Relaxed point defects in Li2Mo3S4 (P1)

Each is one defect in a periodic cell, named by the atoms that it adds and removes. Nearby atoms may have rearranged, and its site needn't be the most stable one. Unless it was free, the lattice is the bulk crystal's, which may come from another functional.

One S vacancy (Li16Mo24S31), relaxed in r2SCANh:
71
Lattice="-5.5463 -6.0488 -6.6359 6.5418 -7.2794 6.6395 -7.8001 6.0514 6.6408" pbc="T T T"
Mo -4.311 -6.43 -3.797
Mo -3.071 -8.562 -2.92
S -4.247 -4.348 -2.343
Mo -3.105 -6.378 -1.473
S -1.001 -5.053 -1.275
S -1.884 -8.417 -0.751
Li -5.976 -3.276 -0.824
S -9.077 -1.762 -0.75
Li 0.476 -6.816 0.043
Li -2.723 -3.758 0.059
S -3.947 -5.784 0.945
S -5.302 -2.456 1.447
S 1.83 -9.108 1.454
S 1.355 -2.435 1.496
Mo -2.74 -7.845 1.689
Mo -9.895 -1.166 1.694
Mo -3.223 -1.169 1.661
S -1.188 0.179 2.024
S -0.71 -6.485 2.063
S -7.865 0.19 2.05
S -2.066 -3.161 2.547
Li 0.634 -10.874 2.61
S -1.575 -9.833 2.621
Li -6.547 -4.235 2.57
Li 0.12 -4.227 2.578
S -8.727 -3.155 2.631
Mo -4.967 -7.066 2.831
Mo 1.725 -7.055 2.83
Mo -5.442 -0.398 2.8
Mo -2.766 -5.653 3.13
Mo -9.915 1.025 3.147
Mo -3.241 1.014 3.11
Mo -3.717 -9.193 3.719
Mo 2.978 -9.156 3.723
Mo -4.195 -2.527 3.679
Mo -1.532 -7.787 4.012
Mo -8.682 -1.107 4.015
Mo -2.008 -1.13 3.977
S -4.916 -5.004 4.233
S 1.772 -4.988 4.23
S -5.395 1.65 4.217
S 0.898 -8.362 4.782
S -6.26 -1.702 4.762
S 0.404 -1.699 4.786
Mo -4.233 -0.341 5.128
Mo -3.758 -6.999 5.158
Mo 2.947 -7.031 5.153
S -1.643 -5.689 5.34
S 5.043 -5.709 5.342
S -2.124 0.963 5.317
Li -6.532 -3.921 5.821
Li 0.162 -3.938 5.83
S -3.02 -2.372 5.859
Li -6.936 2.684 5.877
Li -0.133 -7.274 6.634
Li -6.764 -7.19 6.64
Li -0.627 -0.617 6.64
Li -3.168 -4.516 6.93
Li 3.51 -4.536 6.907
Li -3.627 2.118 6.946
S -4.569 -6.387 7.592
S 2.123 -6.43 7.554
S -5.071 0.264 7.584
S 0.716 -3.078 8.124
Mo -3.858 -1.789 8.325
S -1.819 -0.423 8.665
Li -0.529 -4.829 9.263
S -2.707 -3.776 9.269
Mo -3.873 0.394 9.781
Mo -2.679 -1.75 10.656
S -0.263 -2.333 11.439
